Relaxed structures: F-43m InP(110) on F-43m CdS(110)

1 cell of InP(110) on 1 of CdS(110), with [1-10] along [1-10]; the film is strained by −0.4% and −0.4% in the plane and +0.4% along its normal. The learned potential PET-MAD placed the film on the substrate, for up to three pairs of terminations. DFT then relaxed up to 6 Å on each side of the interface, with the rest of the substrate held and the rest of the film rigid, and the same atoms of each slab alone.

The interface (11 Cd, 11 In, 11 P and 11 S atoms), relaxed in r2SCAN+rVV10:
44
Lattice="4.1451 0 0 0 5.862 0 0 0 57.6" pbc="T T F"
S 2.08 1.59 6.816
Cd 0.007 0.443 7.465
Cd 2.078 2.965 8.913
S 0.005 4.418 9.082
Cd 0.003 0.048 11.148
S 2.076 1.511 11.053
Cd 2.072 2.931 13.158
S 0 4.396 13.158
Cd 0 0 15.23
S 2.072 1.466 15.23
Cd 2.072 2.931 17.303
S 0 4.396 17.303
Cd 0 0 19.375
S 2.072 1.466 19.375
Cd 2.072 2.931 21.448
S 0 4.396 21.448
Cd 4.144 0.013 23.505
S 2.071 1.467 23.515
Cd 2.069 2.945 25.579
S 4.141 4.396 25.555
S 2.066 1.422 27.626
Cd 4.139 5.768 27.701
P 4.136 4.226 29.689
In 2.063 2.793 29.77
P 2.061 1.247 31.785
In 4.133 5.635 31.794
In 2.057 2.708 33.878
P 4.13 4.182 33.884
P 2.056 1.253 35.969
In 4.128 5.641 35.969
In 2.055 2.71 38.058
P 4.129 4.184 38.058
P 2.056 1.253 40.147
In 4.128 5.641 40.146
In 2.055 2.71 42.235
P 4.129 4.184 42.236
P 2.056 1.253 44.324
In 4.128 5.641 44.324
In 2.06 2.735 46.375
P 4.133 4.216 46.437
P 2.066 1.262 48.474
In 4.139 5.659 48.576
In 2.06 3.131 50.146
P 4.135 4.368 50.805

The strained slab of F-43m InP(110) alone (11 In and 11 P atoms), relaxed in r2SCAN+rVV10:
22
Lattice="4.1451 0 0 0 5.862 0 0 0 34.56" pbc="T T F"
P 4.125 4.368 6.605
In 2.053 3.127 7.273
In 4.126 5.638 8.834
P 2.054 1.251 8.95
In 2.051 2.727 11.044
P 4.124 4.209 10.988
P 2.05 1.248 13.104
In 4.121 5.636 13.104
In 2.048 2.705 15.192
P 4.122 4.178 15.193
P 2.05 1.248 17.281
In 4.121 5.636 17.281
In 2.048 2.705 19.37
P 4.122 4.178 19.37
P 2.05 1.248 21.459
In 4.121 5.636 21.458
In 2.053 2.729 23.509
P 4.127 4.211 23.572
P 2.059 1.256 25.608
In 4.132 5.653 25.71
In 2.053 3.126 27.281
P 4.128 4.363 27.939
